Relaxed point defects in Sr2MgTeO6 (I4/m)

Each is one defect in a periodic cell, named by the atoms that it adds and removes. Nearby atoms may have rearranged, and its site needn't be the most stable one. Unless it was free, the lattice is the bulk crystal's, which may come from another functional.

Te in place of one O atom (Mg6O35Sr12Te7, charge +6), loosely relaxed in r2SCAN+rVV10:
60
Lattice="8.3426 -2.7809 -3.9801 2.7809 8.3426 -3.9801 8.3426 2.7809 3.9801" pbc="T T T"
Mg 10.76 5.222 -7.16
Sr 13.972 5.542 -5.888
Sr 8.197 5.476 -5.799
O 11.51 5.839 -5.658
O 9.882 4.171 -4.274
O 4.049 7.478 -4.171
O 9.721 1.139 -4.114
Mg 8.398 2.838 -3.987
Te 5.576 5.566 -3.968
Te 16.591 5.645 -4.014
O 15.169 6.885 -4.035
Mg 13.814 8.298 -3.972
O 6.977 1.365 -3.941
O 12.542 1.394 -3.852
O 6.868 4.22 -3.852
O 9.699 6.821 -3.925
O 6.864 6.945 -3.934
O 17.792 7.065 -3.935
Mg 8.415 8.332 -3.947
Te 11.131 5.561 -3.827
O 12.519 4.255 -3.734
O 12.367 6.985 -3.553
O 5.786 -0.25 -2.194
O 10.966 -0.192 -2.174
Sr 16.513 3.272 -2.181
Sr 5.63 2.806 -2.055
O 5.278 5.749 -2.12
O 16.515 5.654 -2.077
Sr 13.835 -0.043 -1.989
Sr 11.205 2.808 -2.022
O 8.67 2.977 -1.994
Sr 8.318 5.667 -2.007
Sr 13.857 5.651 -2.006
Sr 11.021 8.293 -1.958
Sr 8.379 0.024 -1.892
O 14.145 2.681 -1.93
O 2.981 2.864 -1.932
Sr 2.753 5.405 -1.915
O 10.852 5.375 -1.937
O 8.375 8.457 -1.939
O 13.953 8.461 -1.874
O 7.002 1.453 -0.322
Te 8.331 2.786 -0.168
O 7.036 4.157 -0.207
O 3.993 1.307 -0.091
O 12.812 1.327 -0.105
O 16.087 1.394 -0.142
Te 13.992 2.839 -0.083
O 6.984 7.01 -0.132
O 12.436 7.193 -0.091
O 9.773 1.547 -0.008
Te 2.933 2.858 -0.04
O 12.589 4.09 -0.04
Mg 5.577 5.614 -0.036
Mg 11.057 5.577 0.032
O 9.665 7.123 0.058
O 9.594 4.097 0.62
O 7.971 2.507 1.786
Sr 11.658 2.544 1.783
Te 9.196 3.52 2.779

Te in place of one O atom (Mg6O35Sr12Te7, charge -2), loosely relaxed in r2SCAN+rVV10:
60
Lattice="8.3426 -2.7809 -3.9801 2.7809 8.3426 -3.9801 8.3426 2.7809 3.9801" pbc="T T T"
Te 11.662 5.735 -6.097
Sr 8.428 5.611 -5.963
Sr 11.105 2.623 -5.86
O 9.586 1.354 -4.263
O 15.323 6.874 -4.166
Mg 13.846 2.809 -3.983
Mg 8.336 2.857 -3.986
O 9.827 4.173 -4.008
Te 5.569 5.557 -4.01
O 6.818 1.443 -3.919
O 12.382 1.436 -3.924
Te 16.712 5.593 -3.916
O 6.963 6.89 -3.949
O 18.013 6.95 -3.851
Mg 13.826 8.305 -3.857
O 9.723 6.837 -3.83
O 6.903 4.224 -3.678
Te 11.133 5.546 -3.645
O 12.497 4.217 -3.44
O 12.43 6.924 -3.306
Sr 8.407 0.318 -2.19
O 5.529 -0.044 -2.089
O 5.355 5.768 -2.106
Sr 6.15 8.318 -2.117
Sr 13.57 0.11 -2.027
O 3.065 2.824 -1.976
Sr 5.502 2.757 -1.951
Sr 16.608 2.819 -2.023
Sr 8.286 5.521 -1.954
O 16.461 5.729 -2.036
Sr 11.169 2.666 -1.937
O 14.024 2.725 -1.92
O 8.654 2.836 -1.916
Sr 13.944 5.563 -1.874
O 14.295 8.195 -1.888
O 8.572 8.266 -1.851
Sr 11.048 8.34 -1.938
O 10.911 0.235 -1.769
O 10.758 5.465 -1.82
O 1.261 1.226 -0.842
O 12.586 9.63 -0.457
O 7.114 1.347 -0.438
O 6.896 4.099 -0.31
Mg 5.716 -0.015 -0.078
Te 2.664 2.674 -0.061
O 12.501 4.05 -0.089
O 7.052 6.969 -0.056
O 12.588 6.967 -0.102
O 12.613 1.382 0.008
O 15.312 1.51 0.004
Te 8.282 2.788 -0.031
Te 13.914 2.767 -0.012
O 4.385 1.382 0.062
Mg 11.084 5.533 0.09
O 9.519 4.194 0.241
O 9.677 1.533 0.347
O 9.713 7.054 0.291
O 7.632 2.599 1.709
Sr 11.24 2.768 1.942
Mg 8.208 2.742 3.457

Te in place of one O atom (Mg6O35Sr12Te7, charge -4), loosely relaxed in r2SCAN+rVV10:
60
Lattice="8.3426 -2.7809 -3.9801 2.7809 8.3426 -3.9801 8.3426 2.7809 3.9801" pbc="T T T"
O 10.843 5.782 -5.841
Sr 11.021 2.804 -5.727
Sr 8.27 5.556 -5.552
O 12.554 4.395 -4.209
O 14.901 6.476 -4.169
Mg 13.96 8.201 -4.155
O 9.696 1.283 -3.995
Mg 13.876 2.822 -3.979
Te 11.118 5.621 -3.965
Te 16.571 5.634 -3.994
O 12.267 7.101 -4.041
O 6.821 1.497 -3.868
Mg 8.333 2.781 -3.925
O 9.863 4.15 -3.944
O 7.012 4.293 -3.855
Te 5.389 5.583 -3.938
O 7.018 7.179 -3.888
Mg 18.971 8.048 -3.765
O 9.657 6.788 -3.684
O 17.249 7.341 -3.659
O 12.297 1.671 -3.633
O 3.558 6.592 -3.565
O 5.7 -0.238 -2.156
O 11.109 -0.241 -2.156
O 14.228 8.145 -2.228
O 11.338 5.479 -2.089
Sr 5.598 8.173 -2.099
Sr 8.431 0.088 -2.035
Sr 5.741 2.856 -2.024
O 13.966 3.143 -1.98
O 5.494 5.44 -1.983
Sr 8.26 5.501 -2.006
O 16.461 5.486 -2.049
Sr 13.912 5.68 -1.992
Sr 11.128 8.259 -1.989
O 8.419 2.847 -1.912
Sr 11.056 2.919 -1.866
O 3.203 3.263 -1.937
O 8.458 8.551 -1.89
Te 1.466 0.94 -0.747
O 12.745 1.366 -0.347
O 15.421 1.635 -0.293
O 7.249 1.204 -0.22
O 10.028 1.452 -0.169
O 9.6 4.654 -0.174
O 12.724 6.744 -0.188
O 7.17 6.819 -0.216
O 4.578 1.825 -0.083
Te 13.988 2.81 -0.096
Te 2.972 2.9 -0.052
Mg 5.671 0.107 0.03
Te 8.427 2.776 0.104
O 6.76 4.042 0.06
O 12.473 3.959 0.134
Mg 11.2 5.612 0.095
O 9.823 7.39 0.098
Sr 11.613 2.153 1.697
Sr 8.23 5.742 1.722
Sr 5.626 2.824 1.944
O 7.898 2.177 2.263

Te in place of one O atom (Mg6O35Sr12Te7, charge +3, atomic moments summing to 0.8 μB), loosely relaxed in r2SCAN+rVV10:
60
Lattice="8.3426 -2.7809 -3.9801 2.7809 8.3426 -3.9801 8.3426 2.7809 3.9801" pbc="T T T"
Sr 11.09 2.776 -5.958
Sr 8.419 5.419 -5.85
O 11.241 5.665 -5.911
O 9.902 4.115 -4.102
O 15.158 6.776 -4.083
O 4.188 6.924 -4.09
O 9.634 1.289 -3.97
O 6.756 1.538 -3.994
Mg 13.876 2.789 -4.003
Te 11.128 5.574 -3.965
Te 16.64 5.612 -4.025
O 9.66 6.766 -3.971
Mg 13.884 8.28 -3.977
Te 11.137 0.097 -3.861
O 12.347 1.493 -3.93
Mg 8.335 2.837 -3.919
O 12.583 4.365 -3.937
Te 5.547 5.533 -3.907
O 12.311 7.061 -3.864
O 17.837 7.066 -3.917
Mg 19.292 8.238 -3.863
Mg 8.395 8.33 -3.932
O 6.963 4.278 -3.776
O 6.894 6.909 -3.844
O 5.743 -0.053 -2.071
O 16.548 5.659 -2.084
O 11.053 0.024 -1.98
Sr 13.894 0.002 -1.977
Sr 5.514 2.753 -2.031
Sr 11.168 2.835 -1.973
O 2.765 2.895 -1.989
Sr 16.307 3.27 -2.012
O 11.033 5.481 -2.035
O 5.388 5.597 -2.028
Sr 8.327 5.614 -1.997
Sr 13.827 5.627 -1.996
Sr 11.119 8.332 -1.967
Sr 8.322 -0.006 -1.94
O 13.875 2.828 -1.931
O 8.529 2.887 -1.883
O 14.02 8.171 -1.861
Sr 5.597 8.256 -1.936
O 8.418 8.416 -1.938
O 7.153 1.259 -0.081
O 15.526 1.652 -0.083
O 6.835 3.953 -0.063
Mg 11.123 5.617 -0.056
O 7.056 6.924 -0.134
O 12.841 1.211 -0.037
O 4.205 1.53 -0.002
Te 8.287 2.737 -0.032
Te 13.977 2.778 -0.02
O 12.589 6.939 -0.002
O 9.75 7.164 0.04
O 9.862 1.659 0.115
O 12.427 3.928 0.09
O 9.439 4.373 0.306
Sr 11.794 2.105 1.914
O 8.169 2.7 1.929
Te 9.865 4.011 2.279

Te in place of one O atom (Mg6O35Sr12Te7, charge +1, atomic moments summing to 0.8 μB), loosely relaxed in r2SCAN+rVV10:
60
Lattice="8.3426 -2.7809 -3.9801 2.7809 8.3426 -3.9801 8.3426 2.7809 3.9801" pbc="T T T"
Sr 11.085 2.793 -5.918
O 11.185 5.699 -5.925
Sr 8.318 5.513 -5.847
O 9.876 4.146 -4.149
Mg 8.355 2.807 -3.956
O 12.587 4.411 -4.011
Te 5.512 5.528 -3.961
Te 11.099 5.597 -3.992
Te 16.601 5.562 -4.008
O 3.96 6.669 -3.97
O 15.085 6.692 -4.031
Mg 13.882 8.261 -4.036
Te 11.342 0.222 -3.871
O 6.864 1.441 -3.858
O 9.802 1.405 -3.914
O 7.029 4.362 -3.909
O 9.6 6.776 -3.949
O 6.7 7.049 -3.927
O 12.269 7.081 -3.886
Mg 19.182 8.096 -3.87
O 17.686 7.058 -3.776
O 12.426 1.678 -3.649
Sr 16.45 3.016 -2.177
O 5.584 -0.158 -2.093
O 5.425 5.469 -2.058
O 11.02 5.477 -2.061
O 16.466 5.49 -2.082
O 11.054 -0.115 -2.027
Sr 8.369 0.04 -2.034
Sr 13.959 0.029 -1.952
Sr 5.656 2.767 -2.014
Sr 8.359 5.536 -1.999
Sr 13.831 5.6 -1.992
Sr 5.575 8.296 -1.965
Sr 11.081 8.27 -2.016
Sr 11.081 2.894 -1.94
O 8.46 2.955 -1.893
O 13.995 2.982 -1.933
O 3.081 3.097 -1.875
O 13.984 8.285 -1.92
O 8.43 8.465 -1.924
Te 1.524 1.202 -0.789
O 7.174 1.281 -0.257
O 12.724 1.29 -0.168
O 7.091 6.856 -0.237
O 15.381 1.53 -0.098
O 12.692 6.82 -0.127
Mg 5.576 0.052 -0.003
O 9.843 1.56 -0.038
Te 8.341 2.76 0.02
Te 13.969 2.783 -0.038
O 6.884 4.009 0.037
O 12.479 3.99 0.021
Mg 5.571 5.612 -0.03
O 9.762 7.152 0.043
O 4.504 1.798 0.061
Mg 11.118 5.568 0.061
O 9.548 4.254 0.199
Sr 11.499 2.311 1.662
O 8.109 2.447 1.902

Te in place of one O atom (Mg6O35Sr12Te7, charge +5, atomic moments summing to 0.8 μB), loosely relaxed in r2SCAN+rVV10:
60
Lattice="8.3426 -2.7809 -3.9801 2.7809 8.3426 -3.9801 8.3426 2.7809 3.9801" pbc="T T T"
Mg 11.001 5.346 -7.704
Sr 11.089 2.801 -5.971
Sr 8.349 5.484 -5.859
Sr 13.898 5.513 -5.886
O 11.267 5.659 -5.858
O 15.322 6.962 -4.232
O 9.7 1.112 -4.127
O 9.816 4.167 -4.118
Te 16.645 5.642 -4.052
O 4.265 7.024 -4.073
O 9.778 6.876 -3.979
Mg 13.898 8.285 -3.976
Te 11.289 0.116 -3.89
O 6.882 1.454 -3.908
Mg 8.333 2.873 -3.947
O 12.451 4.204 -3.883
Te 11.12 5.545 -3.932
Te 5.552 5.583 -3.938
O 6.954 6.883 -3.931
O 17.993 6.918 -3.905
Mg 8.383 8.312 -3.935
O 6.866 4.223 -3.829
O 12.45 6.903 -3.815
O 5.701 -0.141 -2.083
O 10.923 -0.027 -2.077
Sr 5.578 2.801 -2.11
Sr 16.135 3.483 -2.106
O 16.467 5.769 -2.107
O 10.986 5.47 -1.997
O 5.423 5.607 -2.048
Sr 8.321 5.65 -2.031
Sr 13.782 5.689 -1.962
Sr 11.14 8.274 -1.971
Sr 8.292 -0.028 -1.883
Sr 13.974 0.007 -1.913
O 2.826 2.636 -1.852
O 13.855 2.829 -1.915
O 8.596 2.942 -1.923
Sr 11.229 2.877 -1.948
O 13.988 8.28 -1.885
O 8.527 8.366 -1.949
O 6.889 1.512 -0.181
O 15.564 1.553 -0.164
O 6.916 7.101 -0.167
Te 8.301 2.715 -0.105
Mg 5.563 5.624 -0.061
O 12.75 1.319 -0.038
O 9.66 1.417 0.025
Te 13.988 2.787 -0.007
O 4.261 4.138 0.048
O 7.184 4.229 0.034
Mg 11.121 5.616 -0.005
O 12.49 7.056 -0.002
O 3.918 1.302 0.092
O 12.554 4.059 0.074
O 9.594 6.998 0.164
O 9.825 3.994 0.481
Sr 11.621 2.357 1.907
O 8.226 2.6 1.915
Te 9.41 4.12 2.379

Te in place of one O atom (Mg6O35Sr12Te7, charge -1, atomic moments summing to 0.9 μB), loosely relaxed in r2SCAN+rVV10:
60
Lattice="8.3426 -2.7809 -3.9801 2.7809 8.3426 -3.9801 8.3426 2.7809 3.9801" pbc="T T T"
Te 11.634 5.745 -6.061
Sr 8.386 5.608 -5.956
Sr 11.106 2.632 -5.874
O 9.632 1.327 -4.194
O 15.331 6.885 -4.148
Mg 13.855 2.816 -3.972
Mg 8.336 2.852 -3.99
O 9.809 4.174 -3.973
Te 5.562 5.58 -4.025
O 6.952 6.907 -3.951
O 6.839 1.419 -3.938
O 12.41 1.401 -3.931
Te 16.711 5.591 -3.926
O 18.016 6.95 -3.887
Mg 13.833 8.276 -3.901
O 9.726 6.857 -3.821
O 6.891 4.232 -3.717
Te 11.122 5.54 -3.62
O 12.483 4.199 -3.432
O 12.439 6.913 -3.324
O 5.509 -0.036 -2.099
Sr 8.319 0.318 -2.143
O 5.361 5.761 -2.109
Sr 6.122 8.282 -2.073
Sr 13.689 0.061 -2.023
O 3.039 2.802 -1.965
Sr 5.513 2.79 -1.985
Sr 16.624 2.807 -2.016
Sr 8.282 5.537 -1.974
O 16.517 5.716 -2.036
Sr 11.051 8.342 -1.962
O 10.948 0.1 -1.923
Sr 11.14 2.683 -1.944
O 14.028 2.697 -1.93
O 8.601 2.832 -1.939
Sr 13.96 5.563 -1.889
O 14.256 8.218 -1.905
O 8.554 8.296 -1.866
O 10.757 5.472 -1.804
O 1.348 1.302 -0.621
O 12.57 9.655 -0.459
O 7.022 1.404 -0.358
O 6.923 4.124 -0.281
Mg 5.666 -0.015 -0.072
O 12.575 1.389 -0.05
Te 8.288 2.788 -0.06
O 12.512 4.063 -0.106
O 12.576 6.988 -0.079
O 15.291 1.486 0.005
Te 2.713 2.707 -0.048
Te 13.904 2.763 -0.028
O 7.053 6.972 -0.038
O 4.264 1.395 0.081
Mg 11.093 5.542 0.088
O 9.665 1.479 0.2
O 9.573 4.149 0.258
O 9.713 7.05 0.271
O 7.794 2.684 1.733
Sr 11.216 2.761 1.926
Mg 8.244 2.739 3.508

Te in place of one O atom (Mg6O35Sr12Te7, charge -3, atomic moments summing to 0.9 μB), loosely relaxed in r2SCAN+rVV10:
60
Lattice="8.3426 -2.7809 -3.9801 2.7809 8.3426 -3.9801 8.3426 2.7809 3.9801" pbc="T T T"
O 10.898 5.713 -5.86
Sr 11.067 2.831 -5.786
Sr 8.274 5.539 -5.6
O 14.937 6.518 -4.188
O 12.576 4.417 -4.136
Mg 13.935 8.227 -4.121
O 9.713 1.314 -4.021
Mg 13.894 2.822 -3.977
O 9.872 4.141 -3.962
Te 5.416 5.56 -3.964
Te 11.112 5.617 -3.963
Te 16.577 5.611 -3.993
O 12.264 7.104 -4.018
O 6.849 1.473 -3.89
Mg 8.342 2.79 -3.937
O 7.032 7.173 -3.892
O 7.029 4.304 -3.829
O 3.457 6.543 -3.769
O 9.648 6.787 -3.751
Mg 18.986 8.083 -3.825
O 17.313 7.305 -3.734
O 12.327 1.707 -3.634
Sr 16.575 2.974 -2.187
O 14.2 8.144 -2.192
O 5.715 -0.222 -2.148
O 11.087 -0.098 -2.123
Sr 8.409 0.055 -2.066
Sr 5.715 2.838 -2.057
O 11.23 5.487 -2.06
O 16.461 5.523 -2.059
Sr 5.633 8.142 -2.066
Sr 13.914 0.062 -2.014
O 13.967 3.098 -1.969
O 5.441 5.456 -1.972
Sr 8.302 5.513 -2.001
Sr 13.887 5.657 -2.028
Sr 11.125 8.266 -1.989
O 8.446 2.836 -1.91
Sr 11.06 2.895 -1.859
O 3.201 3.258 -1.924
O 8.495 8.516 -1.89
Te 1.525 0.967 -0.664
O 12.722 1.363 -0.29
O 15.399 1.601 -0.281
O 7.247 1.209 -0.248
O 12.738 6.715 -0.188
O 7.158 6.812 -0.201
Te 13.982 2.808 -0.081
Mg 5.668 0.11 0.031
O 9.965 1.521 -0.026
O 4.568 1.847 -0.046
Te 2.986 2.963 -0.035
O 6.8 4.017 0.05
O 9.579 4.5 -0.034
Te 8.376 2.758 0.087
O 12.478 3.967 0.134
Mg 11.176 5.601 0.11
O 9.785 7.285 0.099
Sr 11.625 2.186 1.752
O 7.94 2.309 2.056

Te in place of one Sr atom (Mg6O36Sr11Te7, charge +2), loosely relaxed in r2SCAN+rVV10:
60
Lattice="8.3426 -2.7809 -3.9801 2.7809 8.3426 -3.9801 8.3426 2.7809 3.9801" pbc="T T T"
Mg 11.117 5.573 -7.921
O 11.184 5.438 -5.883
Sr 13.835 5.53 -5.922
Sr 8.345 5.592 -5.947
Mg 8.322 2.948 -4.087
O 4.06 6.781 -4.127
O 15.185 6.812 -4.145
O 9.364 1.062 -4.015
Mg 13.88 2.812 -4.001
O 9.922 4.046 -3.961
Te 5.536 5.575 -3.969
Te 11.104 5.574 -3.986
Te 16.658 5.602 -4.004
O 9.59 6.717 -4.021
Mg 8.357 8.318 -3.982
O 12.196 1.517 -3.921
O 12.359 6.994 -3.906
O 6.747 7.05 -3.902
O 17.858 7.09 -3.932
O 6.996 4.343 -3.795
O 12.572 4.331 -3.847
O 6.911 1.43 -3.582
Te 8.317 0.485 -2.422
O 10.771 0.166 -2.078
O 5.385 5.617 -2.055
O 11.034 5.606 -2.055
Sr 13.837 5.643 -2.072
O 16.518 5.61 -2.074
O 5.362 -0.027 -2.045
O 8.582 2.457 -1.977
Sr 5.443 2.854 -1.982
Sr 11.172 2.901 -1.97
Sr 2.784 5.629 -2.047
Sr 8.331 5.654 -2.009
Sr 11.117 8.298 -2.022
O 2.753 2.79 -1.885
O 14.109 2.846 -1.852
O 8.463 8.349 -1.931
O 14.047 8.293 -1.899
O 6.884 3.969 -0.222
O 7.151 1.286 -0.121
O 12.723 1.279 -0.115
O 12.521 4.077 -0.058
O 9.54 4.229 -0.11
O 7.103 6.898 -0.068
Mg 11.063 0.005 0
O 1.602 1.253 -0.001
Te 2.763 2.741 0.016
Te 8.347 2.755 0.038
Te 13.874 2.761 0.042
Mg 11.102 5.603 -0.028
O 12.665 6.882 -0.024
O 4.269 1.618 0.146
O 9.776 7.15 0.108
O 9.827 1.596 0.244
O 15.494 1.708 0.187
Sr 8.333 5.563 1.819
O 8.163 2.919 1.921
Sr 5.585 2.744 2.01
Sr 11.104 2.74 2.077

Te in place of one Sr atom (Mg6O36Sr11Te7, charge +1, atomic moments summing to 0.9 μB), loosely relaxed in r2SCAN+rVV10:
60
Lattice="8.3426 -2.7809 -3.9801 2.7809 8.3426 -3.9801 8.3426 2.7809 3.9801" pbc="T T T"
Mg 11.111 5.58 -7.928
Sr 8.359 5.623 -6
O 11.209 5.435 -5.881
Sr 13.837 5.518 -5.948
O 15.189 6.839 -4.229
Mg 8.278 2.926 -4.099
O 4.062 6.769 -4.147
O 9.266 1.138 -4.049
Mg 13.906 2.819 -3.998
O 9.916 4.026 -3.985
Te 5.548 5.573 -3.973
Te 11.097 5.561 -3.981
Te 16.651 5.607 -4.014
O 9.583 6.699 -4.035
Mg 8.385 8.305 -4.006
O 12.374 1.521 -3.889
O 6.75 7.045 -3.883
O 17.875 7.069 -3.939
Mg 13.825 8.363 -3.936
O 7.007 4.348 -3.754
O 12.569 4.332 -3.847
O 12.351 6.976 -3.842
O 6.819 1.456 -3.648
Te 8.518 0.474 -2.377
O 5.295 -0.057 -2.065
O 5.367 5.631 -2.063
O 10.984 5.582 -2.052
O 16.463 5.665 -2.1
O 2.864 2.757 -1.953
Sr 5.513 2.827 -2.004
Sr 11.212 2.885 -1.988
Sr 2.796 5.614 -2.029
Sr 8.341 5.642 -1.991
Sr 13.841 5.606 -2.045
Sr 11.102 8.298 -2.002
O 10.434 0.304 -1.908
O 8.582 2.448 -1.92
O 14.121 2.873 -1.88
O 8.502 8.301 -1.929
O 14.102 8.275 -1.895
O 6.938 4.019 -0.257
O 12.669 1.325 -0.192
Te 2.85 2.716 -0.052
O 12.493 4.067 -0.113
O 9.573 4.215 -0.066
O 7.089 6.916 -0.089
O 12.676 6.882 -0.057
O 1.595 1.219 -0.029
O 7.108 1.338 -0.02
Te 13.889 2.784 0.026
Mg 11.115 5.588 -0.029
O 4.324 1.541 0.147
O 15.387 1.606 0.128
Te 8.347 2.764 0.075
O 9.762 7.14 0.159
O 9.772 1.567 0.374
O 8.139 2.98 1.943
Sr 8.321 5.576 1.859
Sr 5.62 2.784 1.996
Sr 11.124 2.748 2.059

Te in place of one Mg atom (Mg5O36Sr12Te7, charge +4), loosely relaxed in r2SCAN+rVV10:
60
Lattice="8.3426 -2.7809 -3.9801 2.7809 8.3426 -3.9801 8.3426 2.7809 3.9801" pbc="T T T"
O 11.166 5.599 -6.046
Sr 8.251 5.556 -5.897
Sr 13.98 5.559 -5.893
O 9.931 4.08 -4.06
O 9.605 1.118 -3.989
O 6.792 1.442 -4.012
O 12.337 1.472 -3.96
Mg 8.349 2.767 -3.993
O 7.039 4.338 -3.964
O 12.586 4.361 -4
Te 5.581 5.535 -3.966
Te 16.664 5.549 -3.979
O 3.861 6.767 -3.974
O 9.652 6.755 -4.031
O 15.244 6.801 -3.956
O 12.318 7.011 -4.013
O 6.698 7.068 -3.989
Mg 13.902 8.341 -3.978
Te 11.115 5.547 -3.927
O 17.881 7.269 -3.939
O 11.072 -0.074 -2.084
O 5.621 -0.028 -2.095
O 5.514 5.612 -2.075
O 16.718 5.593 -2.085
Sr 11.123 8.269 -2.055
Sr 5.568 2.782 -2.011
Sr 11.128 2.786 -1.996
Sr 8.333 5.557 -1.987
O 11.092 5.554 -2.04
Sr 13.893 5.561 -1.971
Sr 8.338 0.073 -1.928
O 13.947 2.732 -1.907
O 2.743 2.751 -1.898
O 8.37 2.788 -1.942
Sr 2.786 5.479 -1.927
O 8.389 8.416 -1.898
O 13.841 8.369 -1.887
Te 8.346 2.796 -0.054
Mg 5.559 0.001 -0.004
O 1.58 1.074 -0.044
O 7.142 1.332 0.03
O 12.763 1.275 0.006
O 4.217 1.542 -0.027
O 9.809 1.588 0.049
O 15.601 1.576 -0.009
Te 2.797 2.794 -0.004
Te 13.881 2.807 -0.016
O 6.875 3.983 0.016
O 12.422 4.004 -0.017
Mg 5.559 5.562 -0.001
Mg 11.113 5.575 0.011
O 7.125 6.87 -0.021
O 12.67 6.901 0.03
O 9.856 7.225 0.007
O 9.531 4.263 0.077
Sr 5.482 2.783 1.911
Sr 11.209 2.786 1.916
Sr 8.333 5.643 1.926
O 8.294 2.744 2.063
Te 8.34 2.781 3.978

Te in place of one Mg atom (Mg5O36Sr12Te7, charge +2), loosely relaxed in r2SCAN+rVV10:
60
Lattice="8.3426 -2.7809 -3.9801 2.7809 8.3426 -3.9801 8.3426 2.7809 3.9801" pbc="T T T"
Sr 13.967 5.547 -5.91
Sr 8.264 5.576 -5.912
O 11.13 5.582 -5.892
O 9.616 1.15 -3.988
O 6.731 1.521 -3.985
O 12.316 1.52 -3.958
Mg 8.346 2.77 -3.993
Mg 13.902 2.781 -3.98
O 9.948 4.055 -4.003
O 7.086 4.367 -3.97
O 12.62 4.38 -3.978
Te 5.586 5.52 -3.974
Te 16.648 5.538 -3.975
O 4.008 6.681 -3.979
O 9.619 6.741 -3.976
O 15.167 6.738 -3.973
O 6.718 7.064 -3.989
O 12.299 7.061 -3.979
O 17.799 7.117 -3.956
Mg 13.902 8.339 -3.981
Te 11.123 5.557 -3.93
O 5.567 -0.001 -2.074
O 11.116 -0.019 -2.074
O 5.55 5.571 -2.066
O 16.677 5.552 -2.067
Sr 11.12 8.273 -2.053
Sr 13.835 0.015 -2.048
Sr 5.568 2.779 -1.997
Sr 11.126 2.792 -1.99
Sr 16.683 2.859 -2.046
Sr 8.336 5.549 -1.993
O 11.107 5.562 -2.035
Sr 13.893 5.565 -1.985
Sr 8.341 0.068 -1.93
O 2.785 2.789 -1.915
O 8.354 2.782 -1.947
O 13.911 2.775 -1.917
Sr 2.779 5.482 -1.935
O 13.893 8.345 -1.909
O 8.347 8.361 -1.908
Te 8.338 2.785 -0.053
Mg 5.558 0.005 -0.002
O 1.667 1.224 -0.023
O 7.162 1.281 -0.006
O 12.74 1.282 0.006
O 4.299 1.608 -0.009
O 9.842 1.601 -0.009
O 15.449 1.661 -0.004
Te 2.814 2.804 -0.007
Te 13.875 2.824 -0.008
O 6.841 3.962 -0.004
O 12.375 3.977 -0.012
O 9.514 4.286 0.021
Mg 11.116 5.573 0.011
O 7.145 6.823 -0.025
O 12.73 6.823 0.003
O 9.844 7.191 0.006
Te 11.122 11.119 0
O 8.331 2.757 1.908
Sr 11.195 2.767 1.929

Te in place of one Mg atom (Mg5O36Sr12Te7, charge +3, atomic moments summing to 0.9 μB), loosely relaxed in r2SCAN+rVV10:
60
Lattice="8.3426 -2.7809 -3.9801 2.7809 8.3426 -3.9801 8.3426 2.7809 3.9801" pbc="T T T"
O 11.152 5.589 -5.964
Sr 8.25 5.565 -5.904
Sr 13.973 5.555 -5.894
O 9.609 1.132 -3.987
O 6.759 1.49 -3.999
O 12.32 1.497 -3.961
Mg 8.349 2.773 -3.99
O 9.944 4.068 -4.029
O 7.064 4.36 -3.963
O 12.605 4.369 -3.987
Te 5.575 5.527 -3.971
Te 16.659 5.549 -3.972
O 3.934 6.716 -3.973
O 9.63 6.742 -4.002
O 15.205 6.772 -3.967
O 12.311 7.042 -4.005
O 6.701 7.067 -3.992
O 17.837 7.19 -3.951
Te 11.125 5.558 -3.936
O 5.599 -0.014 -2.083
O 11.099 -0.038 -2.081
Sr 16.68 2.872 -2.052
O 5.534 5.595 -2.07
O 16.702 5.58 -2.072
Sr 11.125 8.265 -2.064
Sr 5.566 2.777 -2
Sr 11.127 2.794 -1.992
Sr 8.335 5.549 -1.99
O 11.102 5.562 -2.042
Sr 13.895 5.566 -1.982
Sr 8.336 0.077 -1.918
O 13.928 2.749 -1.912
O 2.759 2.762 -1.91
O 8.359 2.782 -1.94
Sr 2.781 5.471 -1.93
O 8.362 8.38 -1.901
O 13.862 8.357 -1.899
Mg 5.557 0 -0.002
Mg 11.123 0.001 0
O 1.625 1.152 -0.031
O 7.15 1.3 0.022
O 12.759 1.276 0.009
O 4.258 1.571 -0.016
O 9.831 1.6 0.019
O 15.526 1.626 -0.009
Te 2.803 2.793 -0.009
Te 8.336 2.785 -0.046
Te 13.886 2.816 -0.011
O 6.856 3.974 0.005
O 12.398 3.984 -0.019
O 9.517 4.274 0.047
Mg 5.559 5.562 -0.001
Mg 11.113 5.57 0.008
O 7.141 6.846 -0.022
O 12.702 6.853 0.017
O 9.852 7.209 0.005
Sr 5.488 2.788 1.912
Sr 11.211 2.778 1.921
O 8.31 2.753 1.982
Te 8.34 2.78 3.979
